Relaxed point defects in Sr3WO6 (P21/c)

Each is one defect in a periodic cell, named by the atoms that it adds and removes. Nearby atoms may have rearranged, and its site needn't be the most stable one. Unless it was free, the lattice is the bulk crystal's, which may come from another functional.

O in place of one Sr atom (O49Sr23W8, charge +1, atomic moments summing to 0.9 μB), loosely relaxed in r2SCAN:
80
Lattice="-11.6427 0 0.0102 -5.8266 6.0704 -8.3452 -5.8266 -6.0704 -8.3452" pbc="T T T"
Sr -22.999 -0.129 -16.445
Sr -14.479 -0.226 -14.761
Sr -20.207 -0.438 -14.393
O -16.945 0.048 -14.195
O -10.643 0.784 -14.159
O -12.436 -1.378 -13.673
O -13.079 1.127 -13.119
O -18.369 -1.692 -12.843
Sr -9.094 2.833 -12.729
W -11.631 0.004 -12.585
O -19.261 0.941 -12.622
Sr -14.096 -2.813 -12.352
W -17.651 0.124 -12.441
O -10.039 -1.055 -12.194
O -15.637 -0.871 -12.06
O -16.726 1.724 -12.138
Sr -14.482 2.806 -12.128
O -10.861 1.425 -11.504
O -12.477 -0.771 -11.078
O -15.151 -0.527 -10.786
O -17.913 -0.351 -10.654
Sr -17.683 -3.056 -10.58
Sr -17.605 3.378 -10.421
Sr -11.24 -2.762 -10.28
Sr -8.805 0.238 -10.305
O -8.502 2.83 -10.253
Sr -11.427 3.525 -10.298
O -8.529 -3.284 -10.237
O -13.614 -3.526 -9.931
O -15.556 -1.443 -9.884
O -13.624 2.437 -9.835
O -15.379 4.551 -9.249
O -15.905 -4.118 -8.885
Sr -12.306 0.405 -8.895
O -16.195 2.077 -8.699
O -9.772 4.688 -8.664
O -9.761 -1.427 -8.632
O -10.417 2.027 -8.471
Sr -17.175 -0.111 -8.371
W -8.775 3.02 -8.351
O -10.332 -4.042 -8.332
W -8.694 -3.017 -8.326
O -7.082 -1.992 -8.272
W -14.607 3.052 -8.312
Sr -11.746 -5.977 -8.25
W -14.373 -3.211 -8.222
O -7.166 4.086 -8.247
O -7.624 -4.649 -8.055
O -7.737 1.382 -8.063
O -13.158 -1.787 -7.949
O -13.102 4.196 -7.775
O -13.773 1.625 -7.29
O -13.519 -4.441 -7.213
O -15.504 -2.358 -6.949
O -15.504 3.635 -6.661
Sr -6.036 2.606 -6.512
O -8.894 -2.795 -6.416
O -9.035 3.235 -6.442
Sr -6.178 -3.23 -6.316
Sr -8.84 -0.19 -6.294
Sr -11.397 -2.809 -6.214
Sr -11.573 2.733 -6.248
O -11.376 0.063 -6.06
Sr -14.387 -0.319 -5.977
O -5.252 0.227 -5.969
O -7.436 1.017 -4.568
O -6.78 -1.649 -4.468
O -12.772 -1.622 -4.434
Sr -14.689 2.94 -4.413
W -11.615 -0.021 -4.163
O -13.19 1.079 -4.243
W -5.833 -0.002 -4.149
O -10.097 -1.189 -4.026
O -10.511 1.569 -3.92
O -4.226 -1.048 -3.779
O -4.918 1.62 -3.665
Sr -8.838 0.298 -2.385
O -6.374 -0.182 -2.288
O -11.909 -0.134 -2.246
Sr -2.795 0.178 -2.057

O in place of one Sr atom (O49Sr23W8, charge -1, atomic moments summing to 0.9 μB), loosely relaxed in r2SCAN:
80
Lattice="-11.6427 0 0.0102 -5.8266 6.0704 -8.3452 -5.8266 -6.0704 -8.3452" pbc="T T T"
Sr -20.505 -0.301 -14.788
Sr -14.301 -0.36 -14.713
O -16.838 0.228 -14.363
O -11.069 0.328 -14.163
O -12.596 -1.632 -13.094
O -18.475 -1.643 -12.96
O -19.088 0.983 -13.025
O -13.269 1.028 -12.867
W -17.501 0.005 -12.579
Sr -8.816 2.939 -12.583
Sr -14.511 -3 -12.473
W -11.69 -0.019 -12.438
Sr -14.455 3.084 -12.355
O -15.96 -1.097 -12.191
O -16.556 1.649 -12.075
O -10.159 -1.113 -11.988
O -10.712 1.507 -11.757
O -12.445 -0.429 -10.684
O -18.01 -0.2 -10.708
Sr -17.612 -2.721 -10.567
Sr -14.776 0.287 -10.56
Sr -11.479 -2.714 -10.424
Sr -8.784 0.276 -10.394
Sr -11.446 3.394 -10.334
O -8.413 -3.229 -10.227
O -8.228 2.79 -10.219
Sr -17.427 3.481 -10.196
O -13.939 -3.318 -10.108
O -13.708 2.488 -10.068
O -15.342 4.458 -9.115
O -15.534 -1.548 -8.945
O -16.291 -4.08 -8.826
O -16.038 1.882 -8.8
O -9.7 4.664 -8.799
O -9.763 -1.339 -8.726
O -10.306 2.003 -8.654
O -10.481 -3.941 -8.541
Sr -11.679 -6.045 -8.363
Sr -11.743 0.126 -8.425
W -14.49 2.963 -8.361
W -8.694 3.037 -8.359
O -16.475 -5.315 -8.293
W -8.801 -3.01 -8.347
W -14.4 -2.93 -8.301
Sr -17.42 -0.059 -8.302
O -7.157 -2.02 -8.144
O -7.14 4.05 -8.061
O -7.921 -4.63 -7.968
O -13.693 -4.642 -7.894
O -7.732 1.397 -7.918
O -12.948 4.056 -7.921
O -12.955 -1.949 -7.809
O -13.602 1.427 -7.559
O -15.276 -2.833 -6.61
O -15.263 3.376 -6.616
Sr -6.106 -3.535 -6.452
O -9.203 3.254 -6.507
O -9.142 -2.753 -6.445
Sr -8.733 -0.278 -6.262
Sr -5.96 2.728 -6.347
Sr -11.65 2.741 -6.24
Sr -11.518 -3.313 -6.146
Sr -14.46 -0.301 -6.043
O -11.132 0.259 -6.035
O -5.177 0.331 -5.964
O -6.701 -1.633 -4.8
O -12.676 -1.587 -4.679
O -7.384 1.036 -4.58
O -13.209 1.102 -4.443
Sr -3.02 3.023 -4.304
W -11.642 0.001 -4.17
W -5.829 -0.027 -4.167
O -10.036 -1.034 -3.908
O -4.233 -1.059 -3.742
O -10.64 1.627 -3.714
O -4.868 1.543 -3.569
O -6.531 -0.348 -2.39
O -12.109 -0.246 -2.381
Sr -8.934 0.335 -2.11
Sr -2.795 0.287 -2.019

Sr in place of one O atom (O47Sr25W8, charge +2), loosely relaxed in r2SCAN:
80
Lattice="-11.6427 0 0.0102 -5.8266 6.0704 -8.3452 -5.8266 -6.0704 -8.3452" pbc="T T T"
Sr -17.388 0.21 -16.306
Sr -14.362 -0.451 -14.758
O -11.354 -0.263 -14.606
Sr -20.362 -0.096 -14.533
O -16.514 0.522 -14.131
O -18.455 -1.367 -13.308
O -12.885 -1.79 -13.043
O -18.802 1.271 -12.936
W -11.562 -0.523 -12.789
O -10.269 1.124 -12.652
Sr -20.217 -2.97 -12.507
W -17.404 0.041 -12.487
Sr -14.692 2.975 -12.475
O -16.009 -1.221 -12.055
O -10.142 -1.361 -11.892
O -16.359 1.434 -11.622
Sr -11.89 1.864 -11.196
O -18.182 -0.368 -10.754
O -12.177 -0.361 -10.766
Sr -8.837 0.238 -10.511
Sr -11.729 -2.957 -10.414
Sr -14.65 0.018 -10.368
Sr -17.434 3.252 -10.359
Sr -17.318 -2.715 -10.258
O -14.225 -3.24 -10.169
O -8.197 2.712 -10.209
O -8.115 -3.254 -10.138
O -13.904 2.708 -10.145
Sr -11.648 4.211 -9.97
O -10.479 2.138 -9.054
O -15.595 4.561 -9.016
O -9.644 4.794 -8.758
O -10.296 -3.971 -8.671
O -15.652 -1.417 -8.733
O -9.559 -1.338 -8.685
O -16.13 -4.152 -8.5
O -16.15 1.993 -8.545
Sr -5.956 0.036 -8.426
W -8.791 2.999 -8.422
W -14.579 -2.997 -8.295
W -8.677 -2.998 -8.325
Sr -11.57 0 -8.3
W -14.585 3.069 -8.349
O -13.023 -1.907 -8.081
O -7.192 3.965 -8.052
O -13.071 4.294 -8.028
O -7.739 -4.658 -7.855
O -7.058 -2.033 -7.924
O -7.992 1.367 -7.883
O -13.522 -4.512 -7.76
O -13.542 1.501 -7.837
O -9.483 3.24 -6.646
O -9.197 -2.804 -6.465
O -15.136 -2.674 -6.49
O -15.047 3.395 -6.524
Sr -5.808 -3.459 -6.402
Sr -5.791 2.743 -6.366
Sr -11.882 2.753 -6.374
Sr -11.68 -3.169 -6.323
Sr -14.579 -0.21 -6.28
Sr -8.632 -0.401 -6.221
O -5.497 0.145 -5.999
O -10.928 0.403 -5.938
O -12.717 -1.482 -4.978
O -13.171 1.129 -4.668
O -7.545 0.887 -4.413
Sr -8.991 2.84 -4.293
Sr -14.522 -2.938 -4.168
O -6.739 -1.721 -4.155
W -11.714 -0.025 -4.206
W -5.838 0.079 -4.15
O -4.808 1.677 -3.961
O -10.208 -1.188 -3.828
O -4.317 -0.989 -3.664
O -10.776 1.433 -3.354
O -12.51 -0.5 -2.517
O -6.234 0.355 -2.191
Sr -8.772 0.292 -2.143
Sr -3.088 0.443 -2.09
Sr -11.718 -0.028 -0.284

Sr in place of one O atom (O47Sr25W8, charge +3, atomic moments summing to 0.5 μB), relaxed in r2SCAN:
80
Lattice="-11.6427 0 0.0102 -5.8266 6.0704 -8.3452 -5.8266 -6.0704 -8.3452" pbc="T T T"
Sr -17.272 -0.245 -16.315
Sr -20.572 -0.007 -14.746
Sr -14.309 -0.396 -14.647
O -11.63 0.2 -14.424
O -18.405 -1.162 -13.86
O -16.396 0.725 -13.916
O -12.951 -1.563 -12.92
O -18.881 1.287 -12.919
Sr -14.907 2.65 -12.768
W -11.678 -0.193 -12.602
O -9.953 -0.852 -12.541
W -17.562 -0.047 -12.532
Sr -20.026 -2.688 -12.327
O -16.284 -1.489 -12.176
O -11.071 1.614 -12.095
O -16.614 1.033 -11.253
O -18.62 -0.808 -11.087
O -12.039 -0.549 -10.728
Sr -11.07 3.842 -10.743
Sr -14.629 -0.637 -10.65
Sr -9.09 0.405 -10.592
Sr -11.783 -3.119 -10.308
Sr -17.217 3.289 -10.262
O -14.407 -3.148 -10.245
Sr -17.251 -2.814 -10.197
O -14.561 2.812 -10.247
O -8.076 2.592 -10.124
Sr -12.512 1.594 -9.947
O -7.783 -3.733 -9.793
O -9.643 -1.681 -9.317
O -9.545 4.674 -9.106
O -10.359 1.936 -8.841
Sr -17.66 0.161 -8.73
O -15.657 4.771 -8.664
O -10.199 -4.225 -8.595
O -15.693 -1.456 -8.596
O -12.934 3.972 -8.564
W -8.724 3.031 -8.358
O -16.176 -4.122 -8.29
W -14.572 -3.1 -8.326
W -8.727 -3.007 -8.265
O -12.985 -2.007 -8.257
O -16.275 2.114 -8.302
W -14.691 3.133 -8.315
O -13.466 -4.682 -8.124
O -7.193 4.111 -7.954
O -7.25 -1.802 -7.891
O -13.627 1.451 -7.914
Sr -11.172 -0.479 -7.713
O -7.853 1.54 -7.601
O -7.851 -4.254 -7.093
O -9.695 -2.284 -6.704
O -9.618 3.544 -6.747
Sr -11.888 -3.439 -6.487
Sr -14.657 -0.208 -6.45
Sr -11.941 2.706 -6.512
O -14.818 3.466 -6.467
O -14.769 -2.88 -6.422
Sr -5.777 2.864 -6.251
Sr -5.713 -3.123 -6.217
Sr -8.284 -0.368 -6.062
O -5.538 0.252 -6.123
O -10.514 0.755 -5.608
O -12.434 -1.194 -5.441
O -12.926 1.335 -4.516
Sr -9.192 2.629 -4.439
O -6.79 -1.472 -4.34
O -7.33 1.185 -4.315
W -5.725 0.215 -4.25
Sr -13.978 -2.572 -4.078
O -4.121 -0.926 -4.113
W -11.584 0.008 -4.147
O -4.661 1.8 -3.989
O -10.235 -1.362 -3.783
O -10.669 1.127 -2.905
O -12.666 -0.758 -2.723
O -5.893 0.112 -2.292
Sr -3.184 0.474 -2.266
Sr -8.515 -0.153 -2.145
Sr -0.295 0.204 -0.377

W in place of one O atom (O47Sr24W9, charge +2), loosely relaxed in r2SCAN:
80
Lattice="-11.6427 0 0.0102 -5.8266 6.0704 -8.3452 -5.8266 -6.0704 -8.3452" pbc="T T T"
Sr -20.251 -0.408 -14.716
Sr -14.498 -0.353 -14.486
O -11.062 -0.102 -14.38
O -16.906 0.248 -14.42
O -18.366 -1.65 -12.964
O -19.067 0.941 -12.96
O -12.67 -1.69 -12.925
O -13.134 1.055 -12.95
W -17.429 0.015 -12.582
W -11.64 -0.083 -12.524
Sr -20.228 2.965 -12.487
Sr -8.725 -3.058 -12.426
O -15.834 -0.974 -12.204
O -10.595 1.506 -12.202
O -16.471 1.652 -12.189
O -10.146 -1.149 -11.953
O -17.93 -0.189 -10.72
O -12.273 -0.155 -10.707
Sr -8.695 0.365 -10.627
Sr -17.259 -2.661 -10.535
Sr -11.917 -2.601 -10.513
Sr -14.676 0.392 -10.473
Sr -17.217 3.31 -10.51
O -14.248 -3.303 -10.272
O -14.135 2.917 -10.319
Sr -11.584 3.181 -10.344
O -7.932 2.735 -10.102
O -7.972 -3.444 -10.007
O -9.696 4.579 -9.049
O -10.425 -3.92 -8.872
O -10.1 1.817 -8.863
O -15.604 -1.439 -8.846
O -8.777 -1.28 -8.711
O -16.092 1.942 -8.737
O -15.65 4.6 -8.714
O -16.241 -4.074 -8.627
Sr -11.453 -0.072 -8.46
W -8.879 -3.131 -8.358
W -14.604 -3.034 -8.405
W -14.528 3.025 -8.446
W -8.695 3.06 -8.356
Sr -11.595 6.018 -8.402
Sr -5.936 0.032 -8.348
O -12.965 -2.009 -8.199
O -13.422 1.435 -8.172
O -12.969 4.092 -8.097
O -13.624 -4.654 -7.969
O -7.304 4.25 -7.808
O -7.636 1.631 -7.589
O -7.767 -4.381 -7.541
O -9.607 -2.611 -6.683
O -9.584 3.351 -6.666
O -14.988 -2.761 -6.542
Sr -14.125 -0.3 -6.532
O -14.858 3.175 -6.533
Sr -5.68 2.942 -6.43
Sr -5.589 -3.729 -6.283
Sr -11.88 -3.41 -6.344
Sr -8.873 -0.137 -6.309
O -4.738 0.509 -6.288
Sr -11.916 2.711 -6.324
O -11.314 0.286 -6.085
O -6.898 -1.704 -5.95
W -5.456 -0.736 -5.088
O -12.631 -1.652 -4.788
O -13.406 0.905 -4.483
Sr -8.642 -2.941 -4.436
Sr -8.912 3.051 -4.36
O -8.104 0.917 -4.33
W -11.728 -0.039 -4.212
O -10.158 -1.066 -3.891
O -4.349 -1.507 -3.733
W -6.396 0.572 -3.65
O -10.869 1.604 -3.743
O -4.923 1.799 -3.477
O -12.257 -0.381 -2.385
Sr -3.033 0.13 -2.416
O -6.726 -0.531 -2.177
Sr -9.112 0.294 -2.02
Sr -0.181 0.026 -0.09

W in place of one O atom (O47Sr24W9, charge +4), loosely relaxed in r2SCAN:
80
Lattice="-11.6427 0 0.0102 -5.8266 6.0704 -8.3452 -5.8266 -6.0704 -8.3452" pbc="T T T"
Sr -20.253 -0.412 -14.569
Sr -14.572 -0.4 -14.557
O -11.116 -0.257 -14.369
O -16.938 0.269 -14.401
O -18.417 -1.607 -13.053
O -13.197 0.899 -12.944
O -19.025 1.049 -12.859
O -12.595 -1.847 -12.838
W -17.447 -0.01 -12.57
W -11.658 -0.181 -12.484
Sr -8.673 -3.039 -12.414
O -15.885 -1.072 -12.19
O -10.672 1.458 -12.22
O -16.417 1.593 -12.115
O -10.108 -1.165 -11.961
O -18.021 -0.271 -10.737
O -12.288 -0.29 -10.69
Sr -8.751 0.387 -10.579
Sr -17.303 -2.686 -10.487
Sr -11.736 -2.691 -10.526
Sr -14.651 0.374 -10.513
Sr -17.341 3.28 -10.547
Sr -11.572 3.22 -10.365
O -14.04 2.915 -10.282
O -8.133 2.869 -10.201
O -14.067 -3.417 -10.115
O -8.021 -3.281 -9.98
O -9.851 4.617 -8.953
O -15.572 -1.421 -8.918
O -10.234 1.892 -8.806
O -16.088 2.025 -8.75
O -10.518 -3.877 -8.718
O -9.256 -1.279 -8.739
O -15.586 4.638 -8.726
O -16.231 -4.002 -8.523
Sr -17.512 0.194 -8.496
Sr -11.697 -6.012 -8.381
W -14.617 -2.992 -8.417
Sr -11.526 -0.084 -8.436
W -14.503 3.059 -8.42
W -8.769 3.075 -8.387
W -8.938 -3.106 -8.341
O -13.431 1.464 -8.12
O -12.986 4.168 -8.068
O -7.347 4.286 -7.96
O -13.141 -1.911 -7.871
O -7.695 1.601 -7.818
O -7.884 -4.56 -7.715
O -13.741 -4.46 -7.561
O -6.667 -1.625 -6.987
O -9.348 -2.647 -6.56
O -9.439 3.281 -6.583
O -14.884 3.123 -6.518
Sr -5.735 3.109 -6.508
Sr -14.143 -0.082 -6.367
Sr -8.816 -0.144 -6.37
Sr -11.807 2.774 -6.385
Sr -5.903 -4.018 -6.314
O -15.546 -2.411 -6.296
Sr -11.78 -3.33 -6.209
O -11.25 0.303 -6.056
O -5.365 0.706 -5.878
W -5.357 -1.234 -5.803
O -12.673 -1.594 -4.687
O -13.235 1.027 -4.395
Sr -8.636 -3.058 -4.313
O -7.641 0.846 -4.349
Sr -8.814 2.972 -4.272
Sr -14.558 -3.058 -4.199
W -11.634 -0.024 -4.2
O -10.072 -1.115 -3.968
O -4.348 -1.046 -3.977
W -5.955 0.277 -3.897
O -10.655 1.52 -3.614
O -4.722 1.581 -3.371
O -12.128 -0.384 -2.37
O -6.556 -0.469 -2.31
Sr -2.872 0.078 -2.243
Sr -8.953 0.145 -2.147
Sr -11.7 -0.002 -0.111

W in place of one O atom (O47Sr24W9, charge -2), loosely relaxed in r2SCAN:
80
Lattice="-11.6427 0 0.0102 -5.8266 6.0704 -8.3452 -5.8266 -6.0704 -8.3452" pbc="T T T"
Sr -20.145 -0.379 -14.644
Sr -14.585 -0.332 -14.622
O -17.073 0.18 -14.465
O -10.906 -0.063 -14.341
O -12.649 -1.643 -13.058
O -18.489 -1.61 -13.023
O -13.17 1.034 -13.021
O -19.085 1.12 -12.869
W -17.508 0.04 -12.595
Sr -14.563 -2.972 -12.516
W -11.648 -0.093 -12.526
O -15.926 -1.009 -12.218
O -16.459 1.618 -12.17
O -10.653 1.525 -12.057
O -10.125 -1.147 -11.954
O -18.054 -0.238 -10.747
O -12.331 -0.248 -10.717
Sr -17.344 3.333 -10.571
Sr -17.336 -2.703 -10.521
Sr -14.67 0.354 -10.534
Sr -8.808 0.375 -10.539
Sr -11.609 3.254 -10.38
Sr -11.578 -2.67 -10.342
O -13.994 -3.286 -10.205
O -14.034 2.73 -10.238
O -8.129 2.863 -10.18
O -8.016 -3.093 -9.993
O -15.574 -1.444 -8.916
O -15.523 4.624 -8.927
O -9.533 -1.26 -8.754
O -16.154 1.987 -8.769
O -10.279 1.989 -8.761
O -16.172 -4.102 -8.737
O -9.665 4.693 -8.682
O -10.301 -4.012 -8.617
Sr -17.499 0.088 -8.511
W -14.562 -3.029 -8.396
Sr -11.586 0.008 -8.444
W -14.56 3.039 -8.4
W -8.713 3.064 -8.354
Sr -17.464 5.938 -8.344
W -8.741 -2.974 -8.187
O -12.959 -1.977 -8.061
O -12.974 4.09 -8.032
O -13.608 -4.679 -7.938
O -13.539 1.439 -7.941
O -7.726 1.452 -7.921
O -7.165 4.076 -7.861
O -7.76 -4.686 -7.815
O -7.181 -2.003 -7.298
O -14.995 -2.817 -6.556
O -15.096 3.264 -6.556
O -9.517 -2.724 -6.456
O -9.332 3.139 -6.501
Sr -5.693 -3.892 -6.428
Sr -14.169 -0.309 -6.363
Sr -11.83 -3.392 -6.298
Sr -11.757 2.762 -6.316
Sr -8.839 -0.02 -6.245
Sr -5.894 2.669 -6.236
O -11.315 0.278 -6.059
W -5.928 -1.104 -5.992
O -4.736 0.421 -5.809
O -12.643 -1.631 -4.648
O -13.298 1.037 -4.428
O -7.362 1.25 -4.437
Sr -8.537 -2.9 -4.28
W -11.695 -0.004 -4.176
Sr -3.109 -2.839 -4.144
Sr -2.99 2.997 -4.124
O -10.075 -1.021 -3.897
W -5.916 0.01 -3.944
O -10.698 1.621 -3.747
O -4.816 1.641 -3.293
O -4.373 -1.037 -3.188
O -6.892 -0.63 -2.405
O -12.169 -0.275 -2.32
Sr -8.99 0.392 -2.147
Sr -2.925 0.448 -1.98
Sr -5.854 0.044 -0.269

W in place of one O atom (O47Sr24W9, charge +3, atomic moments summing to 1 μB), loosely relaxed in r2SCAN:
80
Lattice="-11.6427 0 0.0102 -5.8266 6.0704 -8.3452 -5.8266 -6.0704 -8.3452" pbc="T T T"
Sr -20.266 -0.506 -14.609
O -17.051 0.087 -14.499
Sr -14.573 -0.405 -14.446
O -11.083 -0.138 -14.354
O -12.671 -1.694 -12.879
O -19.091 0.939 -12.92
O -13.136 1.05 -12.883
O -18.458 -1.675 -12.824
W -17.454 0.001 -12.612
W -11.642 -0.11 -12.488
O -16.461 1.669 -12.393
O -15.843 -0.981 -12.302
O -10.567 1.476 -12.217
O -10.144 -1.194 -11.884
O -12.278 -0.16 -10.67
O -17.818 -0.045 -10.725
Sr -14.682 0.437 -10.565
Sr -8.639 0.421 -10.63
Sr -17.428 -2.669 -10.542
Sr -11.899 -2.598 -10.457
Sr -17.292 3.147 -10.513
O -14.285 2.989 -10.332
O -8.113 3.04 -10.26
Sr -11.698 3.1 -10.301
O -14.105 -3.555 -10.175
O -8.022 -3.701 -9.921
O -15.556 -1.493 -9.116
O -10.106 1.768 -8.901
O -9.946 4.529 -8.916
O -8.407 -1.336 -8.754
O -10.483 -3.767 -8.698
O -16.068 1.838 -8.711
O -16.303 -4.027 -8.607
O -15.799 4.517 -8.565
Sr -6.059 -6.007 -8.379
W -14.645 -3.012 -8.389
Sr -11.461 -0.094 -8.447
W -14.582 3.006 -8.419
W -8.763 3.068 -8.418
W -8.834 -3.11 -8.298
Sr -5.865 -0.121 -8.331
O -13.336 1.507 -8.262
O -13.01 -2.001 -8.149
O -13.081 4.182 -8.112
O -7.547 1.637 -8.006
O -7.435 4.339 -7.876
O -13.764 -4.592 -7.701
O -7.83 -4.34 -7.35
O -9.588 -2.365 -6.708
O -15.205 -2.467 -6.599
Sr -14.059 -0.146 -6.562
O -9.428 3.112 -6.607
O -14.85 3.027 -6.492
Sr -5.813 2.953 -6.526
Sr -8.844 0.066 -6.409
Sr -11.772 -3.428 -6.348
Sr -11.854 2.88 -6.346
Sr -5.612 -3.779 -6.241
O -4.714 0.477 -6.235
O -11.362 0.399 -6.109
O -6.8 -1.633 -6.019
W -5.364 -0.814 -5.071
O -7.364 1.441 -4.973
O -12.457 -1.704 -4.712
Sr -8.645 -2.884 -4.495
O -13.395 0.783 -4.366
Sr -14.422 -3.101 -4.336
W -11.635 -0.028 -4.242
Sr -8.905 3.019 -4.174
O -9.887 -0.798 -4.112
Sr -2.981 2.847 -4.009
O -4.443 -1.603 -3.67
W -6.381 0.612 -3.65
O -10.873 1.671 -3.725
O -4.843 1.506 -3.031
O -11.946 -0.436 -2.365
O -7.012 -0.5 -2.307
Sr -2.849 -0.203 -2.305
Sr -9.29 0.175 -1.88
Sr -5.928 0.08 -0.194

W in place of one O atom (O47Sr24W9, charge -1, atomic moments summing to 0.8 μB), loosely relaxed in r2SCAN:
80
Lattice="-11.6427 0 0.0102 -5.8266 6.0704 -8.3452 -5.8266 -6.0704 -8.3452" pbc="T T T"
Sr -20.145 -0.37 -14.645
Sr -14.59 -0.319 -14.633
O -17.074 0.179 -14.462
O -10.911 -0.055 -14.327
O -12.644 -1.636 -13.065
O -18.496 -1.604 -13.017
O -13.15 1.036 -13.021
O -19.073 1.119 -12.871
W -17.508 0.039 -12.601
Sr -14.56 -2.966 -12.511
W -11.652 -0.1 -12.521
O -15.927 -1.001 -12.231
O -16.458 1.617 -12.174
O -10.659 1.516 -12.061
O -10.149 -1.152 -11.952
O -18.049 -0.238 -10.757
O -12.34 -0.263 -10.73
Sr -17.359 3.318 -10.564
Sr -17.347 -2.707 -10.513
Sr -14.68 0.354 -10.536
Sr -8.803 0.361 -10.532
Sr -11.596 3.249 -10.373
Sr -11.566 -2.685 -10.313
O -13.987 -3.293 -10.197
O -14.021 2.718 -10.226
O -8.147 2.855 -10.177
O -8.028 -3.101 -9.997
O -15.57 -1.448 -8.919
O -15.519 4.616 -8.935
O -9.556 -1.26 -8.761
O -16.14 1.994 -8.776
O -16.161 -4.106 -8.736
O -10.275 1.98 -8.75
O -9.671 4.688 -8.68
O -10.302 -4.022 -8.599
Sr -17.495 0.107 -8.532
W -14.561 -3.029 -8.394
Sr -11.593 0.007 -8.447
W -14.556 3.042 -8.399
W -8.714 3.063 -8.35
Sr -17.469 5.933 -8.348
W -8.736 -2.971 -8.186
O -12.97 -1.977 -8.054
O -12.983 4.096 -8.031
O -13.606 -4.669 -7.933
O -13.539 1.451 -7.932
O -7.718 1.462 -7.917
O -7.168 4.076 -7.872
O -7.749 -4.694 -7.815
O -7.155 -1.97 -7.316
O -15.01 -2.8 -6.56
O -15.096 3.27 -6.563
O -9.328 3.14 -6.499
Sr -5.691 -3.891 -6.441
O -9.477 -2.715 -6.447
Sr -14.177 -0.301 -6.362
Sr -11.801 -3.388 -6.303
Sr -11.75 2.776 -6.316
Sr -8.831 0.004 -6.247
Sr -5.902 2.658 -6.247
W -5.94 -1.09 -5.991
O -11.32 0.279 -6.049
O -4.742 0.414 -5.781
O -12.643 -1.626 -4.649
O -13.292 1.027 -4.413
O -7.366 1.244 -4.433
Sr -8.522 -2.886 -4.263
W -11.695 -0.004 -4.174
Sr -3.103 -2.848 -4.148
Sr -2.996 2.99 -4.125
O -10.084 -1.014 -3.9
W -5.92 0.017 -3.945
O -10.699 1.62 -3.756
O -4.821 1.637 -3.282
O -4.39 -1.044 -3.205
O -6.902 -0.656 -2.432
O -12.165 -0.281 -2.331
Sr -8.986 0.391 -2.147
Sr -2.933 0.437 -1.977
Sr -5.863 0.046 -0.278

W in place of one Sr atom (O48Sr23W9, charge +4), loosely relaxed in r2SCAN:
80
Lattice="-11.6427 0 0.0102 -5.8266 6.0704 -8.3452 -5.8266 -6.0704 -8.3452" pbc="T T T"
O -11.325 0.07 -14.789
Sr -14.42 -0.263 -14.712
Sr -20.454 -0.293 -14.615
O -16.875 0.207 -14.351
O -18.484 -1.609 -13.073
O -12.65 -1.596 -13.04
O -13.202 1.053 -12.969
O -19.051 1.026 -12.872
W -17.479 -0.064 -12.539
W -11.758 -0.053 -12.436
O -10.116 -0.997 -12.322
O -15.929 -1.113 -12.151
O -10.715 1.564 -12.226
O -16.501 1.581 -12.054
O -18.012 -0.316 -10.697
O -12.279 -0.283 -10.69
Sr -8.711 0.325 -10.662
Sr -11.606 3.432 -10.568
Sr -14.806 0.297 -10.521
Sr -11.649 -2.899 -10.421
Sr -17.364 3.415 -10.393
Sr -17.36 -2.844 -10.29
O -8.142 -3.283 -10.176
O -8.131 2.824 -10.187
O -14.089 -3.372 -10.094
O -14.066 2.859 -10.093
O -15.565 -1.565 -8.85
O -9.717 -1.389 -8.944
O -9.711 4.65 -8.868
O -10.177 -4.133 -8.711
O -16.128 2.02 -8.689
O -10.324 2.032 -8.749
O -16.345 -4.512 -8.597
O -15.951 4.899 -8.617
W -8.778 -2.882 -8.46
W -8.807 3.036 -8.432
Sr -11.653 -6.056 -8.349
W -14.427 -2.992 -8.256
Sr -17.457 -0.005 -8.334
Sr -11.629 0.022 -8.337
W -14.506 2.882 -8.226
O -7.376 -4.932 -8.088
O -7.013 4.454 -8.121
O -7.138 -2.042 -8.021
O -13.136 4.168 -7.969
O -12.925 -2.008 -7.926
O -7.703 1.562 -7.87
O -13.617 -4.642 -7.809
O -13.548 1.409 -7.719
O -9.185 -2.865 -6.588
O -9.172 3.362 -6.582
O -15.183 -2.808 -6.536
O -15.163 3.283 -6.515
Sr -5.942 2.86 -6.41
Sr -5.945 -3.433 -6.3
Sr -11.613 2.932 -6.297
Sr -8.483 -0.284 -6.182
Sr -11.629 -3.432 -6.105
Sr -14.569 -0.299 -6.01
O -10.998 0.31 -5.977
O -5.266 0.34 -5.989
O -6.776 -1.576 -4.664
O -12.567 -1.568 -4.498
O -7.364 1.106 -4.537
O -13.173 0.993 -4.348
Sr -14.55 -3.035 -4.185
Sr -8.716 -3.029 -4.164
W -11.533 0.051 -4.237
W -5.81 0.062 -4.154
Sr -14.552 3.03 -4.171
Sr -8.733 3.03 -4.166
O -4.236 -1.031 -3.822
O -10.09 -1.067 -3.718
O -10.632 1.581 -3.609
O -4.802 1.6 -3.603
O -6.422 -0.225 -2.347
Sr -2.848 0.283 -2.065
Sr -8.875 0.251 -1.974
O -11.998 -0.116 -1.926
W -11.648 -0.003 -0.009
